Relaxed structures from a DFT study of NH3 adsorbed on Ru(0001) precovered with 1.3 chd per nm²

They can include metastable forms and reference structures, such as a clean host or a free molecule. Learned potentials proposed many of the starting structures, and made any amorphous part.

A slab (C12H19NRu100), relaxed in rev-vdW-DF2 with the first 50 atoms held:
132
Lattice="13.5531 0 0 -6.7765 11.7373 0 0 0 22.5" pbc="T T F"
Ru 0 1.565 6
Ru 2.711 1.565 6
Ru 5.421 1.565 6
Ru 8.132 1.565 6
Ru 10.842 1.565 6
Ru -1.355 3.912 6
Ru 1.355 3.912 6
Ru 4.066 3.912 6
Ru 6.777 3.912 6
Ru 9.487 3.912 6
Ru -2.711 6.26 6
Ru 0 6.26 6
Ru 2.711 6.26 6
Ru 5.421 6.26 6
Ru 8.132 6.26 6
Ru -4.066 8.607 6
Ru -1.355 8.607 6
Ru 1.355 8.607 6
Ru 4.066 8.607 6
Ru 6.776 8.607 6
Ru -5.421 10.955 6
Ru -2.711 10.955 6
Ru 0 10.955 6
Ru 2.711 10.955 6
Ru 5.421 10.955 6
Ru 1.355 0.782 8.138
Ru 4.066 0.782 8.138
Ru 6.777 0.782 8.138
Ru 9.487 0.782 8.138
Ru 12.198 0.782 8.138
Ru 0 3.13 8.138
Ru 2.711 3.13 8.138
Ru 5.421 3.13 8.138
Ru 8.132 3.13 8.138
Ru 10.843 3.13 8.138
Ru -1.355 5.477 8.138
Ru 1.355 5.477 8.138
Ru 4.066 5.477 8.138
Ru 6.777 5.477 8.138
Ru 9.487 5.477 8.138
Ru -2.711 7.825 8.138
Ru 0 7.825 8.138
Ru 2.711 7.825 8.138
Ru 5.421 7.825 8.138
Ru 8.132 7.825 8.138
Ru -4.066 10.172 8.138
Ru -1.355 10.172 8.138
Ru 1.355 10.172 8.138
Ru 4.066 10.172 8.138
Ru 6.777 10.172 8.138
Ru -2.716 6.254 10.25
Ru 0.001 1.561 10.273
Ru 2.71 1.571 10.263
Ru 5.416 1.565 10.273
Ru 8.131 1.566 10.272
Ru 10.84 1.565 10.283
Ru -1.357 3.919 10.295
Ru 1.359 3.915 10.264
Ru 4.064 3.913 10.266
Ru 6.782 3.914 10.286
Ru 9.489 3.911 10.283
Ru -0.009 6.266 10.267
Ru 2.711 6.263 10.266
Ru 5.421 6.263 10.272
Ru 8.129 6.262 10.271
Ru -4.067 8.607 10.289
Ru -1.354 8.602 10.271
Ru 1.359 8.617 10.261
Ru 4.07 8.606 10.275
Ru 6.769 8.606 10.278
Ru -5.422 10.954 10.274
Ru -2.713 10.953 10.258
Ru -0.003 10.957 10.281
Ru 2.708 10.958 10.278
Ru 5.42 10.959 10.264
Ru 12.175 0.743 12.319
Ru 6.802 0.79 12.34
Ru 9.468 0.757 12.337
Ru 0.022 3.129 12.33
Ru 8.116 3.129 12.333
Ru 5.455 3.163 12.33
Ru 1.392 5.468 12.315
Ru 4.068 5.503 12.333
Ru 6.781 5.481 12.341
Ru 9.441 5.48 12.326
Ru 2.739 7.834 12.327
Ru 5.42 7.821 12.347
Ru 8.094 7.834 12.333
Ru 6.75 10.149 12.329
Ru -4.106 10.156 12.319
Ru -1.327 10.178 12.343
Ru 1.37 10.189 12.337
Ru 4.066 10.173 12.338
Ru 1.317 0.777 12.398
Ru 4.063 0.805 12.364
Ru 10.836 3.119 12.393
Ru 2.778 3.153 12.385
Ru -1.338 5.528 12.383
Ru 0.046 7.808 12.36
Ru -2.734 7.852 12.397
H -1.422 9.991 14.343
C 3.648 1.234 14.448
H 0.319 2.948 14.365
C -1.077 6.229 14.449
C 2.479 0.383 14.481
C 3.355 2.698 14.454
C -2.426 6.759 14.497
C 0.001 7.263 14.463
C 1.147 0.907 14.579
N 10.784 3.04 14.601
C -2.695 8.169 14.564
H 4.261 3.279 14.707
H -3.252 6.076 14.741
H 0.977 6.817 14.722
H -4.154 11.049 14.696
H 0.388 0.177 14.88
H 10.914 2.067 14.9
H 9.864 3.352 14.929
H -3.717 8.416 14.874
H 4.539 0.868 14.979
H -2.045 3.62 15.037
H -0.888 5.299 15.013
C 0.923 2.317 15.096
C -1.627 9.125 15.061
C 2.217 3.066 15.411
H 2.044 4.154 15.415
C -0.303 8.439 15.39
H 0.523 9.168 15.374
H -2.008 9.672 15.944
H 0.269 2.281 15.989
H 2.534 2.783 16.438
H -0.371 8.048 16.427

A slab (C12H19NRu100), relaxed in rev-vdW-DF2 with the first 50 atoms held:
132
Lattice="13.5531 0 0 -6.7765 11.7373 0 0 0 22.5" pbc="T T F"
Ru 0 1.565 6
Ru 2.711 1.565 6
Ru 5.421 1.565 6
Ru 8.132 1.565 6
Ru 10.842 1.565 6
Ru -1.355 3.912 6
Ru 1.355 3.912 6
Ru 4.066 3.912 6
Ru 6.777 3.912 6
Ru 9.487 3.912 6
Ru -2.711 6.26 6
Ru 0 6.26 6
Ru 2.711 6.26 6
Ru 5.421 6.26 6
Ru 8.132 6.26 6
Ru -4.066 8.607 6
Ru -1.355 8.607 6
Ru 1.355 8.607 6
Ru 4.066 8.607 6
Ru 6.776 8.607 6
Ru -5.421 10.955 6
Ru -2.711 10.955 6
Ru 0 10.955 6
Ru 2.711 10.955 6
Ru 5.421 10.955 6
Ru 1.355 0.782 8.138
Ru 4.066 0.782 8.138
Ru 6.777 0.782 8.138
Ru 9.487 0.782 8.138
Ru 12.198 0.782 8.138
Ru 0 3.13 8.138
Ru 2.711 3.13 8.138
Ru 5.421 3.13 8.138
Ru 8.132 3.13 8.138
Ru 10.843 3.13 8.138
Ru -1.355 5.477 8.138
Ru 1.355 5.477 8.138
Ru 4.066 5.477 8.138
Ru 6.777 5.477 8.138
Ru 9.487 5.477 8.138
Ru -2.711 7.825 8.138
Ru 0 7.825 8.138
Ru 2.711 7.825 8.138
Ru 5.421 7.825 8.138
Ru 8.132 7.825 8.138
Ru -4.066 10.172 8.138
Ru -1.355 10.172 8.138
Ru 1.355 10.172 8.138
Ru 4.066 10.172 8.138
Ru 6.777 10.172 8.138
Ru -0.005 1.572 10.281
Ru 2.716 1.567 10.274
Ru 5.418 1.555 10.281
Ru 8.122 1.567 10.286
Ru 10.844 1.555 10.273
Ru -1.355 3.935 10.28
Ru 1.354 3.915 10.277
Ru 4.056 3.919 10.265
Ru 6.781 3.916 10.272
Ru 9.478 3.913 10.254
Ru -2.72 6.269 10.262
Ru -0.005 6.257 10.278
Ru 2.718 6.26 10.282
Ru 5.422 6.263 10.272
Ru 8.137 6.255 10.275
Ru -4.062 8.617 10.285
Ru -1.359 8.601 10.28
Ru 1.363 8.611 10.264
Ru 4.071 8.61 10.27
Ru 6.775 8.611 10.272
Ru -5.414 10.962 10.269
Ru -2.704 10.965 10.258
Ru -0.004 10.955 10.259
Ru 2.716 10.966 10.266
Ru 5.425 10.957 10.276
Ru 1.311 0.784 12.332
Ru 9.492 0.788 12.321
Ru 12.22 0.79 12.331
Ru 0.016 3.117 12.33
Ru 8.137 3.135 12.321
Ru 10.835 3.099 12.332
Ru 2.67 3.151 12.331
Ru 5.437 3.169 12.336
Ru 1.386 5.489 12.337
Ru 4.064 5.497 12.337
Ru 6.757 5.507 12.328
Ru 2.705 7.809 12.325
Ru 5.437 7.8 12.331
Ru 0.067 7.862 12.316
Ru 8.098 7.851 12.329
Ru -1.323 10.148 12.347
Ru -4.086 10.156 12.33
Ru 1.379 10.154 12.31
Ru 6.817 10.183 12.329
Ru 6.803 0.775 12.42
Ru -1.313 5.511 12.436
Ru -2.698 7.873 12.351
Ru 4.077 10.176 12.392
Ru 4.031 0.841 12.458
Ru 9.444 5.465 12.472
H 10.818 2.851 14.228
H 5.435 3.471 14.21
C -2.261 6.489 14.342
C -1.158 11.545 14.351
C 4.262 0.291 14.534
C 9.894 6.096 14.511
H -2.028 7.565 14.495
H -0.996 10.446 14.479
C 6.743 0.682 14.593
C 4.028 1.703 14.551
C 9.551 4.712 14.586
C -1.209 5.533 14.605
N 4.141 10.114 14.592
H -3.287 11.321 14.849
H 7.669 0.175 14.889
H 3.03 2.022 14.868
H -0.241 5.958 14.896
H 9.188 6.857 14.857
H 3.345 9.572 14.944
H 5.012 9.669 14.902
C 5.154 2.636 14.952
C 10.612 3.698 14.975
H 8.544 4.494 14.954
H 4.1 11.066 14.969
H -0.811 3.542 15.339
C 6.431 1.925 15.4
H 7.281 2.625 15.372
C -1.604 4.307 15.399
H 10.207 3.073 15.794
H 4.782 3.297 15.757
H 6.301 1.621 16.46
H -1.681 4.606 16.465

A slab (C12H19NRu100), relaxed in rev-vdW-DF2 with the first 50 atoms held:
132
Lattice="13.5531 0 0 -6.7765 11.7373 0 0 0 22.5" pbc="T T F"
Ru 0 1.565 6
Ru 2.711 1.565 6
Ru 5.421 1.565 6
Ru 8.132 1.565 6
Ru 10.842 1.565 6
Ru -1.355 3.912 6
Ru 1.355 3.912 6
Ru 4.066 3.912 6
Ru 6.777 3.912 6
Ru 9.487 3.912 6
Ru -2.711 6.26 6
Ru 0 6.26 6
Ru 2.711 6.26 6
Ru 5.421 6.26 6
Ru 8.132 6.26 6
Ru -4.066 8.607 6
Ru -1.355 8.607 6
Ru 1.355 8.607 6
Ru 4.066 8.607 6
Ru 6.776 8.607 6
Ru -5.421 10.955 6
Ru -2.711 10.955 6
Ru 0 10.955 6
Ru 2.711 10.955 6
Ru 5.421 10.955 6
Ru 1.355 0.782 8.138
Ru 4.066 0.782 8.138
Ru 6.777 0.782 8.138
Ru 9.487 0.782 8.138
Ru 12.198 0.782 8.138
Ru 0 3.13 8.138
Ru 2.711 3.13 8.138
Ru 5.421 3.13 8.138
Ru 8.132 3.13 8.138
Ru 10.843 3.13 8.138
Ru -1.355 5.477 8.138
Ru 1.355 5.477 8.138
Ru 4.066 5.477 8.138
Ru 6.777 5.477 8.138
Ru 9.487 5.477 8.138
Ru -2.711 7.825 8.138
Ru 0 7.825 8.138
Ru 2.711 7.825 8.138
Ru 5.421 7.825 8.138
Ru 8.132 7.825 8.138
Ru -4.066 10.172 8.138
Ru -1.355 10.172 8.138
Ru 1.355 10.172 8.138
Ru 4.066 10.172 8.138
Ru 6.777 10.172 8.138
Ru 0.001 1.564 10.271
Ru 2.71 1.572 10.262
Ru 5.415 1.567 10.271
Ru 8.132 1.569 10.27
Ru 10.839 1.568 10.282
Ru -1.357 3.911 10.296
Ru 1.36 3.919 10.255
Ru 4.065 3.915 10.265
Ru 6.784 3.917 10.286
Ru 9.489 3.918 10.284
Ru -2.703 6.262 10.257
Ru -0.007 6.26 10.255
Ru 2.706 6.266 10.259
Ru 5.422 6.265 10.27
Ru 8.136 6.268 10.266
Ru -4.064 8.606 10.286
Ru -1.355 8.598 10.288
Ru 1.347 8.606 10.28
Ru 4.066 8.606 10.277
Ru 6.767 8.608 10.278
Ru -5.422 10.954 10.278
Ru -2.717 10.957 10.255
Ru 0 10.958 10.277
Ru 2.705 10.953 10.282
Ru 5.419 10.96 10.266
Ru 12.175 0.748 12.32
Ru 6.809 0.803 12.335
Ru 9.469 0.759 12.335
Ru 0.015 3.14 12.327
Ru 8.119 3.136 12.333
Ru 5.455 3.165 12.327
Ru -1.326 5.49 12.342
Ru 1.412 5.468 12.31
Ru 4.071 5.508 12.329
Ru 6.784 5.484 12.339
Ru 9.45 5.492 12.321
Ru 2.734 7.827 12.334
Ru 5.424 7.825 12.345
Ru 8.096 7.822 12.334
Ru -4.112 10.151 12.313
Ru -1.334 10.206 12.334
Ru 1.38 10.194 12.337
Ru 4.065 10.173 12.34
Ru 6.748 10.152 12.331
Ru 1.32 0.78 12.401
Ru 4.058 0.821 12.362
Ru 10.833 3.132 12.393
Ru 2.769 3.167 12.378
Ru 0.03 7.811 12.437
Ru -2.735 7.884 12.472
H -1.406 10.493 14.212
C 3.639 1.281 14.443
C 3.335 2.743 14.45
H 0.301 2.971 14.37
C -0.963 6.841 14.374
C 2.473 0.422 14.483
H -0.728 5.763 14.517
C -2.351 7.248 14.533
C 1.139 0.937 14.585
N 10.775 3.07 14.606
C 0.101 7.792 14.607
C -2.679 8.638 14.583
H 4.237 3.331 14.7
H -4.157 11.093 14.701
H 0.384 0.203 14.887
H 10.765 2.09 14.909
H 9.909 3.515 14.929
H -3.081 6.502 14.861
H 1.066 7.36 14.897
H -3.687 8.867 14.942
H 4.527 0.932 14.989
H -1.975 3.541 15.035
C -1.611 9.646 14.966
C 0.908 2.344 15.101
H 0.524 9.786 15.322
C 2.198 3.104 15.41
H 2.016 4.191 15.407
C -0.277 9.03 15.391
H -2.005 10.277 15.785
H 0.259 2.304 15.998
H 2.521 2.83 16.437
H -0.355 8.743 16.46

A slab (C12H19NRu100), relaxed in rev-vdW-DF2 with the first 50 atoms held:
132
Lattice="13.5531 0 0 -6.7765 11.7373 0 0 0 22.5" pbc="T T F"
Ru 0 1.565 6
Ru 2.711 1.565 6
Ru 5.421 1.565 6
Ru 8.132 1.565 6
Ru 10.842 1.565 6
Ru -1.355 3.912 6
Ru 1.355 3.912 6
Ru 4.066 3.912 6
Ru 6.777 3.912 6
Ru 9.487 3.912 6
Ru -2.711 6.26 6
Ru 0 6.26 6
Ru 2.711 6.26 6
Ru 5.421 6.26 6
Ru 8.132 6.26 6
Ru -4.066 8.607 6
Ru -1.355 8.607 6
Ru 1.355 8.607 6
Ru 4.066 8.607 6
Ru 6.776 8.607 6
Ru -5.421 10.955 6
Ru -2.711 10.955 6
Ru 0 10.955 6
Ru 2.711 10.955 6
Ru 5.421 10.955 6
Ru 1.355 0.782 8.138
Ru 4.066 0.782 8.138
Ru 6.777 0.782 8.138
Ru 9.487 0.782 8.138
Ru 12.198 0.782 8.138
Ru 0 3.13 8.138
Ru 2.711 3.13 8.138
Ru 5.421 3.13 8.138
Ru 8.132 3.13 8.138
Ru 10.843 3.13 8.138
Ru -1.355 5.477 8.138
Ru 1.355 5.477 8.138
Ru 4.066 5.477 8.138
Ru 6.777 5.477 8.138
Ru 9.487 5.477 8.138
Ru -2.711 7.825 8.138
Ru 0 7.825 8.138
Ru 2.711 7.825 8.138
Ru 5.421 7.825 8.138
Ru 8.132 7.825 8.138
Ru -4.066 10.172 8.138
Ru -1.355 10.172 8.138
Ru 1.355 10.172 8.138
Ru 4.066 10.172 8.138
Ru 6.777 10.172 8.138
Ru 5.416 10.956 10.249
Ru 0.016 1.559 10.278
Ru 2.705 1.562 10.276
Ru 5.424 1.569 10.273
Ru 8.136 1.569 10.28
Ru 10.832 1.568 10.281
Ru -1.358 3.908 10.259
Ru 1.353 3.917 10.251
Ru 4.067 3.915 10.278
Ru 6.78 3.92 10.252
Ru 9.497 3.919 10.263
Ru -2.709 6.253 10.284
Ru -0.01 6.26 10.284
Ru 2.71 6.259 10.28
Ru 5.413 6.261 10.278
Ru 8.134 6.263 10.281
Ru -4.072 8.618 10.274
Ru -1.35 8.61 10.277
Ru 1.349 8.606 10.281
Ru 4.065 8.612 10.258
Ru 6.772 8.619 10.285
Ru -5.418 10.947 10.262
Ru -2.708 10.958 10.269
Ru 0 10.956 10.273
Ru 2.711 10.959 10.278
Ru 4.122 0.815 12.321
Ru 6.786 0.786 12.341
Ru 9.463 0.791 12.335
Ru 12.171 0.791 12.325
Ru 0.052 3.135 12.313
Ru 2.714 3.137 12.322
Ru 5.443 3.115 12.327
Ru 8.11 3.123 12.327
Ru 10.85 3.122 12.347
Ru 1.357 5.475 12.326
Ru 6.761 5.474 12.322
Ru 0.029 7.845 12.338
Ru 2.697 7.843 12.33
Ru 5.416 7.82 12.323
Ru 8.086 7.805 12.315
Ru -2.693 7.865 12.335
Ru -4.019 10.192 12.349
Ru -1.335 10.2 12.333
Ru 1.359 10.175 12.342
Ru 4.041 10.155 12.326
Ru 1.403 0.799 12.441
Ru -1.325 5.461 12.429
Ru 4.064 5.476 12.4
Ru 9.458 5.537 12.466
Ru 6.737 10.147 12.465
H 11.926 0.923 14.213
H -2.695 8.162 14.214
C -5.031 11.209 14.345
C -2.443 4.496 14.371
H 11.281 3.404 14.509
C 9.745 4.962 14.539
C 7.468 10.208 14.51
H -3.983 10.863 14.498
C 1.462 0.863 14.612
C -1.334 5.393 14.601
N 4.057 5.466 14.604
C 9.486 6.369 14.564
C 6.102 10.624 14.572
H 2.321 1.475 14.907
H 8.985 4.242 14.858
H -0.394 4.91 14.893
H 4.829 4.886 14.948
H 8.485 6.661 14.896
H 7.756 9.214 14.865
H 5.385 9.875 14.919
C 12.547 0.314 14.965
H 3.17 5.087 14.95
H 4.171 6.425 14.951
C -2.955 7.324 14.959
H -0.045 2.222 15.348
H -0.821 7.359 15.34
C 0.201 1.147 15.4
C -1.657 6.642 15.395
H 11.795 0.282 15.775
H -3.329 7.973 15.774
H 0.408 0.922 16.467
H -1.762 6.35 16.46

A slab (C12H16Ru100), relaxed in rev-vdW-DF2 with the first 50 atoms held:
128
Lattice="13.5531 0 0 -6.7765 11.7373 0 0 0 22.5" pbc="T T F"
Ru 0 1.565 6
Ru 2.711 1.565 6
Ru 5.421 1.565 6
Ru 8.132 1.565 6
Ru 10.842 1.565 6
Ru -1.355 3.912 6
Ru 1.355 3.912 6
Ru 4.066 3.912 6
Ru 6.777 3.912 6
Ru 9.487 3.912 6
Ru -2.711 6.26 6
Ru 0 6.26 6
Ru 2.711 6.26 6
Ru 5.421 6.26 6
Ru 8.132 6.26 6
Ru -4.066 8.607 6
Ru -1.355 8.607 6
Ru 1.355 8.607 6
Ru 4.066 8.607 6
Ru 6.776 8.607 6
Ru -5.421 10.955 6
Ru -2.711 10.955 6
Ru 0 10.955 6
Ru 2.711 10.955 6
Ru 5.421 10.955 6
Ru 1.355 0.782 8.138
Ru 4.066 0.782 8.138
Ru 6.777 0.782 8.138
Ru 9.487 0.782 8.138
Ru 12.198 0.782 8.138
Ru 0 3.13 8.138
Ru 2.711 3.13 8.138
Ru 5.421 3.13 8.138
Ru 8.132 3.13 8.138
Ru 10.843 3.13 8.138
Ru -1.355 5.477 8.138
Ru 1.355 5.477 8.138
Ru 4.066 5.477 8.138
Ru 6.777 5.477 8.138
Ru 9.487 5.477 8.138
Ru -2.711 7.825 8.138
Ru 0 7.825 8.138
Ru 2.711 7.825 8.138
Ru 5.421 7.825 8.138
Ru 8.132 7.825 8.138
Ru -4.066 10.172 8.138
Ru -1.355 10.172 8.138
Ru 1.355 10.172 8.138
Ru 4.066 10.172 8.138
Ru 6.777 10.172 8.138
Ru -0.006 1.571 10.278
Ru 2.714 1.567 10.274
Ru 5.418 1.555 10.281
Ru 8.121 1.566 10.284
Ru 10.845 1.556 10.28
Ru -1.356 3.933 10.28
Ru 1.353 3.915 10.279
Ru 4.056 3.92 10.267
Ru 6.781 3.917 10.273
Ru 9.478 3.911 10.254
Ru -2.72 6.269 10.261
Ru -0.004 6.259 10.279
Ru 2.718 6.26 10.28
Ru 5.42 6.265 10.27
Ru 8.136 6.257 10.275
Ru -4.064 8.617 10.286
Ru -1.359 8.601 10.28
Ru 1.363 8.61 10.272
Ru 4.072 8.611 10.268
Ru 6.776 8.61 10.28
Ru -5.416 10.963 10.267
Ru -2.706 10.964 10.26
Ru -0.004 10.956 10.258
Ru 2.716 10.965 10.266
Ru 5.425 10.956 10.274
Ru 1.31 0.784 12.333
Ru 9.503 0.768 12.329
Ru 12.21 0.766 12.339
Ru 0.018 3.119 12.329
Ru 8.132 3.14 12.32
Ru 10.835 3.104 12.331
Ru 2.671 3.151 12.331
Ru 5.438 3.168 12.338
Ru 1.386 5.489 12.336
Ru 4.065 5.498 12.338
Ru 6.756 5.507 12.326
Ru 2.719 7.828 12.335
Ru 5.425 7.826 12.342
Ru 8.102 7.85 12.328
Ru -2.699 7.87 12.349
Ru 0.062 7.859 12.316
Ru -1.327 10.15 12.348
Ru -4.087 10.159 12.33
Ru 1.402 10.152 12.319
Ru 4.072 10.181 12.338
Ru 6.791 10.179 12.34
Ru 6.805 0.77 12.418
Ru -1.312 5.512 12.436
Ru 4.032 0.843 12.456
Ru 9.445 5.467 12.469
H 10.811 2.818 14.207
H 5.484 3.464 14.207
C -1.154 11.538 14.341
C -2.24 6.464 14.354
C 4.27 0.298 14.53
C 9.911 6.079 14.514
H -2.001 7.536 14.513
H -1.005 10.435 14.464
C 6.758 0.658 14.592
C 4.051 1.712 14.552
C 9.558 4.697 14.579
C -1.197 5.499 14.608
H 7.679 0.14 14.884
H 3.058 2.041 14.874
C 5.189 2.632 14.949
H 8.551 4.484 14.949
H -0.225 5.912 14.903
H 9.211 6.839 14.869
H -3.283 11.337 14.854
C 10.612 3.671 14.955
H -0.812 3.495 15.317
C 6.456 1.903 15.399
H 7.316 2.593 15.377
C -1.599 4.264 15.385
H 10.204 3.039 15.767
H 4.826 3.299 15.752
H 6.318 1.598 16.457
H -1.672 4.55 16.454
